Relaxed structures from a DFT study of SiHCl2 adsorbed on W(110)

They can include metastable forms and reference structures, such as a clean host or a free molecule. Learned potentials proposed many of the starting structures, and made any amorphous part.

A slab (Cl2HSiW64), relaxed in rev-vdW-DF2 with the first 32 atoms held:
68
Lattice="10.9878 0 0 -3.6626 10.3594 0 0 0 25" pbc="T T F"
W 0 0 6
W 2.747 0 6
W 5.494 0 6
W 8.241 0 6
W -0.916 2.59 6
W 1.831 2.59 6
W 4.578 2.59 6
W 7.325 2.59 6
W -1.831 5.18 6
W 0.916 5.18 6
W 3.663 5.18 6
W 6.41 5.18 6
W -2.747 7.769 6
W 0 7.769 6
W 2.747 7.769 6
W 5.494 7.769 6
W 0.916 1.295 8.243
W 3.663 1.295 8.243
W 6.41 1.295 8.243
W 9.156 1.295 8.243
W 0 3.885 8.243
W 2.747 3.885 8.243
W 5.494 3.885 8.243
W 8.241 3.885 8.243
W -0.916 6.475 8.243
W 1.831 6.475 8.243
W 4.578 6.475 8.243
W 7.325 6.475 8.243
W -1.831 9.064 8.243
W 0.916 9.064 8.243
W 3.663 9.064 8.243
W 6.41 9.064 8.243
W 0.001 0.015 10.484
W 2.748 -0.001 10.481
W -0.909 2.608 10.47
W 1.837 2.589 10.492
W 4.582 2.586 10.486
W 7.332 2.585 10.495
W 0.917 5.182 10.495
W 3.663 5.173 10.491
W 6.411 5.177 10.482
W 9.152 5.185 10.491
W -0.003 7.771 10.49
W 2.744 7.765 10.488
W 5.48 7.761 10.483
W 8.233 7.773 10.493
W 4.585 10.345 10.493
W 1.841 10.353 10.496
W 0.93 1.293 12.645
W 6.382 1.315 12.646
W 0.002 3.892 12.649
W 4.582 6.466 12.639
W 0.893 9.054 12.641
W 3.661 1.288 12.657
W 9.147 1.332 12.691
W 2.747 3.88 12.659
W 5.495 3.885 12.657
W 8.234 3.905 12.661
W -0.919 6.472 12.661
W 1.822 6.465 12.655
W 7.329 6.467 12.666
W 6.436 9.04 12.695
W -1.835 9.066 12.663
W 3.652 9.051 12.729
H 8.842 1.355 14.541
Si 5.629 10.115 14.754
Cl 3.523 9.513 15.28
Cl 6.453 10.324 16.647

A slab (Cl2HSiW64), relaxed in rev-vdW-DF2 with the first 32 atoms held:
68
Lattice="10.9878 0 0 -3.6626 10.3594 0 0 0 25" pbc="T T F"
W 0 0 6
W 2.747 0 6
W 5.494 0 6
W 8.241 0 6
W -0.916 2.59 6
W 1.831 2.59 6
W 4.578 2.59 6
W 7.325 2.59 6
W -1.831 5.18 6
W 0.916 5.18 6
W 3.663 5.18 6
W 6.41 5.18 6
W -2.747 7.769 6
W 0 7.769 6
W 2.747 7.769 6
W 5.494 7.769 6
W 0.916 1.295 8.243
W 3.663 1.295 8.243
W 6.41 1.295 8.243
W 9.156 1.295 8.243
W 0 3.885 8.243
W 2.747 3.885 8.243
W 5.494 3.885 8.243
W 8.241 3.885 8.243
W -0.916 6.475 8.243
W 1.831 6.475 8.243
W 4.578 6.475 8.243
W 7.325 6.475 8.243
W -1.831 9.064 8.243
W 0.916 9.064 8.243
W 3.663 9.064 8.243
W 6.41 9.064 8.243
W 0.005 0.002 10.493
W 5.493 0.015 10.475
W 8.237 0.005 10.491
W 1.82 2.574 10.46
W 4.568 2.598 10.496
W 7.313 2.599 10.495
W 10.063 2.589 10.489
W 0.918 5.179 10.502
W 3.661 5.189 10.473
W 6.408 5.183 10.497
W 9.147 5.176 10.473
W -2.737 7.763 10.495
W 0.015 7.76 10.509
W 2.744 7.776 10.506
W 5.506 7.785 10.457
W -0.905 10.349 10.495
W 0.902 1.285 12.642
W -0.031 3.869 12.638
W 3.663 9.085 12.647
W 6.398 9.057 12.649
W 3.665 1.258 12.652
W 6.389 1.313 12.655
W 9.141 1.298 12.658
W 2.704 3.838 12.691
W 5.507 3.907 12.703
W 8.233 3.899 12.654
W 1.9 6.439 12.746
W -0.922 6.462 12.693
W 4.614 6.527 12.671
W 7.351 6.48 12.659
W -1.886 9.093 12.656
W 0.919 9.081 12.694
H 2.838 3.669 14.507
Si 3.646 5.216 14.516
Cl 0.523 7.402 14.607
Cl 3.641 5.277 16.584

A slab (Cl2HSiW64), relaxed in rev-vdW-DF2 with the first 32 atoms held:
68
Lattice="10.9878 0 0 -3.6626 10.3594 0 0 0 25" pbc="T T F"
W 0 0 6
W 2.747 0 6
W 5.494 0 6
W 8.241 0 6
W -0.916 2.59 6
W 1.831 2.59 6
W 4.578 2.59 6
W 7.325 2.59 6
W -1.831 5.18 6
W 0.916 5.18 6
W 3.663 5.18 6
W 6.41 5.18 6
W -2.747 7.769 6
W 0 7.769 6
W 2.747 7.769 6
W 5.494 7.769 6
W 0.916 1.295 8.243
W 3.663 1.295 8.243
W 6.41 1.295 8.243
W 9.156 1.295 8.243
W 0 3.885 8.243
W 2.747 3.885 8.243
W 5.494 3.885 8.243
W 8.241 3.885 8.243
W -0.916 6.475 8.243
W 1.831 6.475 8.243
W 4.578 6.475 8.243
W 7.325 6.475 8.243
W -1.831 9.064 8.243
W 0.916 9.064 8.243
W 3.663 9.064 8.243
W 6.41 9.064 8.243
W 5.478 0 10.491
W 8.235 0.005 10.496
W 10.984 0.002 10.485
W -0.909 2.587 10.487
W 1.84 2.584 10.492
W 4.593 2.594 10.488
W 7.348 2.606 10.46
W -1.827 5.185 10.494
W 0.918 5.176 10.487
W 3.662 5.181 10.486
W 6.405 5.183 10.493
W -0.003 7.761 10.486
W 2.737 7.778 10.495
W 5.489 7.771 10.49
W 8.235 7.768 10.492
W -0.914 10.346 10.486
W 8.238 3.874 12.644
W -0.925 6.461 12.649
W 1.832 6.452 12.646
W -1.851 9.052 12.637
W 0.898 1.296 12.665
W 3.611 1.32 12.703
W 6.448 1.302 12.676
W 9.17 1.291 12.667
W -0.001 3.877 12.657
W 2.742 3.898 12.659
W 5.493 3.897 12.656
W 4.573 6.479 12.66
W 7.319 6.47 12.664
W 0.907 9.038 12.719
W 3.682 9.069 12.661
W 6.405 9.061 12.658
H 3.526 1.262 14.555
Si 5.176 0.955 14.748
Cl 1.122 9.165 15.277
Cl 5.257 1.816 16.64

A slab (Cl2HSiW64), relaxed in rev-vdW-DF2 with the first 32 atoms held:
68
Lattice="10.9878 0 0 -3.6626 10.3594 0 0 0 25" pbc="T T F"
W 0 0 6
W 2.747 0 6
W 5.494 0 6
W 8.241 0 6
W -0.916 2.59 6
W 1.831 2.59 6
W 4.578 2.59 6
W 7.325 2.59 6
W -1.831 5.18 6
W 0.916 5.18 6
W 3.663 5.18 6
W 6.41 5.18 6
W -2.747 7.769 6
W 0 7.769 6
W 2.747 7.769 6
W 5.494 7.769 6
W 0.916 1.295 8.243
W 3.663 1.295 8.243
W 6.41 1.295 8.243
W 9.156 1.295 8.243
W 0 3.885 8.243
W 2.747 3.885 8.243
W 5.494 3.885 8.243
W 8.241 3.885 8.243
W -0.916 6.475 8.243
W 1.831 6.475 8.243
W 4.578 6.475 8.243
W 7.325 6.475 8.243
W -1.831 9.064 8.243
W 0.916 9.064 8.243
W 3.663 9.064 8.243
W 6.41 9.064 8.243
W 0.001 -0.001 10.494
W 5.492 0.002 10.481
W 8.241 0.007 10.489
W 1.833 2.586 10.489
W 4.568 2.599 10.495
W 7.321 2.592 10.483
W 10.066 2.587 10.489
W 0.912 5.161 10.476
W 3.651 5.188 10.502
W 6.397 5.187 10.495
W 9.154 5.181 10.481
W -2.742 7.767 10.489
W 0.009 7.763 10.491
W 2.763 7.779 10.476
W 5.498 7.77 10.489
W -0.912 10.355 10.489
W 0.907 1.277 12.65
W 3.661 1.262 12.645
W -0.021 3.878 12.632
W 5.507 3.876 12.633
W 7.356 6.487 12.645
W 3.662 9.086 12.632
W 6.423 9.079 12.65
W 6.404 1.295 12.654
W 9.15 1.3 12.66
W 2.736 3.847 12.735
W 8.239 3.89 12.654
W -0.911 6.474 12.665
W 1.821 6.482 12.68
W 4.611 6.497 12.735
W -1.826 9.061 12.662
W 0.918 9.061 12.665
Si 2.569 5.954 14.955
Cl 2.804 3.773 15.332
Cl 4.704 6.46 15.333
H 2.037 6.33 16.305

A slab (Cl2HSiW64), relaxed in rev-vdW-DF2 with the first 32 atoms held:
68
Lattice="10.9878 0 0 -3.6626 10.3594 0 0 0 25" pbc="T T F"
W 0 0 6
W 2.747 0 6
W 5.494 0 6
W 8.241 0 6
W -0.916 2.59 6
W 1.831 2.59 6
W 4.578 2.59 6
W 7.325 2.59 6
W -1.831 5.18 6
W 0.916 5.18 6
W 3.663 5.18 6
W 6.41 5.18 6
W -2.747 7.769 6
W 0 7.769 6
W 2.747 7.769 6
W 5.494 7.769 6
W 0.916 1.295 8.243
W 3.663 1.295 8.243
W 6.41 1.295 8.243
W 9.156 1.295 8.243
W 0 3.885 8.243
W 2.747 3.885 8.243
W 5.494 3.885 8.243
W 8.241 3.885 8.243
W -0.916 6.475 8.243
W 1.831 6.475 8.243
W 4.578 6.475 8.243
W 7.325 6.475 8.243
W -1.831 9.064 8.243
W 0.916 9.064 8.243
W 3.663 9.064 8.243
W 6.41 9.064 8.243
W 7.342 2.62 10.446
W 2.751 0.002 10.498
W 8.233 0.001 10.491
W 10.984 0.002 10.482
W -0.908 2.587 10.488
W 1.843 2.581 10.498
W 4.584 2.588 10.496
W -1.828 5.185 10.494
W 0.92 5.176 10.492
W 3.663 5.176 10.488
W 6.404 5.186 10.488
W -0.003 7.758 10.484
W 2.739 7.774 10.5
W 5.48 7.779 10.495
W 8.235 7.769 10.487
W 1.828 10.342 10.486
W 6.439 1.339 12.628
W 8.239 3.893 12.639
W 4.572 6.453 12.648
W -1.87 9.043 12.629
W 6.406 9.073 12.648
W 0.906 1.282 12.665
W 3.627 1.291 12.717
W 9.177 1.302 12.653
W 0.003 3.877 12.662
W 2.748 3.866 12.664
W 5.49 3.894 12.664
W -0.925 6.462 12.658
W 1.817 6.46 12.651
W 7.314 6.469 12.661
W 0.913 9.033 12.67
W 3.668 9.048 12.751
Si 6.338 0.613 14.928
Cl 0.444 10.214 14.969
Cl 3.649 9.031 15.385
H 6.345 1.148 16.331
